Relaxed crystal structures

CsMgH3 (R-3m), relaxed in r2SCAN:
{"group": "R-3m", "cell": {"a": 6.172, "c": 29.382}, "sites": [["Cs", "6c", 0, 0, 0.1294], ["Cs", "6c", 0, 0, 0.2846], ["Mg", "3a", 0, 0, 0], ["Mg", "3b", 0, 0, 0.5], ["Mg", "6c", 0, 0, 0.4078], ["H", "18h", 0.4697, 0.5303, 0.1221], ["H", "18h", 0.166, 0.834, 0.0393]]}
